Relaxed structures from a DFT study of the aqueous oxidation of the Si-Ge bond of SiH2(GeH3)-GeH3 (a cluster model of SiGe) by H2O2 with F⁻; 3 further explicit waters, its parts already together, multistep oxidation

They can include metastable forms and fragments. Learned potentials proposed many of the starting structures.

The reactants' complex (1 F, 2 Ge, 16 H, 5 O and 1 Si atoms, charge -1, singlet), relaxed in B3LYP-D4 in a continuum of water:
25
pbc="F F F"
Ge 2.638 1.356 0.519
Si 0.584 1.945 -0.55
Ge 0.349 0.763 -2.613
O -3.391 -1.465 -0.172
O -2.809 -0.173 0.113
F -1.303 -0.711 2.085
O 0.376 -2.09 0.696
O -0.067 1.056 3.551
O -1.282 -2.636 -1.382
H 2.696 1.889 1.967
H 3.841 1.934 -0.256
H 2.807 -0.178 0.572
H -0.554 1.639 0.351
H 0.573 3.41 -0.816
H 0.779 -0.708 -2.45
H -1.106 0.787 -3.125
H 1.25 1.398 -3.694
H -2.662 -1.919 -0.682
H -2.23 -0.36 0.921
H -0.237 -1.538 1.263
H 1.125 -1.51 0.491
H -0.525 0.39 2.969
H 0.746 1.285 3.077
H -0.604 -2.44 -0.682
H -0.995 -2.125 -2.154

The products' complex (1 F, 2 Ge, 16 H, 5 O and 1 Si atoms, charge -1, singlet), relaxed in B3LYP-D4 in a continuum of water:
25
pbc="F F F"
Ge -1.021 2.599 0.822
Si -0.055 1.176 2.478
Ge 1.412 -1.642 2.453
O -1.355 -1.335 -0.155
O 0.523 -0.195 1.742
F -0.194 -0.604 -2.432
O 0.599 -2.734 -3.714
O -1.631 1.498 -3.036
O 1.742 0.283 -0.846
H -1.602 3.857 1.504
H 0.027 3.053 -0.213
H -2.167 1.889 0.073
H -1.07 0.806 3.502
H 1.055 1.875 3.182
H 2.69 -1.081 3.091
H 1.671 -2.536 1.239
H 0.456 -2.261 3.482
H -0.747 -0.955 0.506
H -1.861 1.882 -2.177
H 0.297 -1.928 -3.214
H 0.866 -3.363 -3.027
H -0.95 -1.084 -1.021
H -1.084 0.7 -2.811
H 1.356 0.141 0.038
H 1.042 -0.039 -1.466

An intermediate (1 F, 2 Ge, 16 H, 5 O and 1 Si atoms, charge -1, singlet), relaxed in B3LYP-D4 in a continuum of water:
25
pbc="F F F"
Ge -0.573 -1.682 1.77
Si -0.301 0.617 1.161
Ge -2.681 1.213 1.679
O 1.648 0.395 0.797
O 1.956 -0.467 -0.327
F 3.111 -0.328 2.539
O -0.105 0.37 -3.52
O 2.209 1.278 -2.36
O 0.049 -1.829 -1.881
H -1.066 -1.791 3.234
H -1.666 -2.352 0.899
H 0.696 -2.561 1.653
H -0.436 0.989 -0.272
H 0.25 1.568 2.172
H -3.05 2.712 1.414
H -3.155 1.005 3.155
H -3.773 0.449 0.859
H 2.463 -0.019 1.779
H 2.112 0.197 -1.056
H -0.874 0.908 -3.279
H -0.166 -0.436 -2.947
H 2.097 2.188 -2.047
H 1.36 1.055 -2.82
H 0.648 -1.42 -1.215
H -0.753 -2.059 -1.388
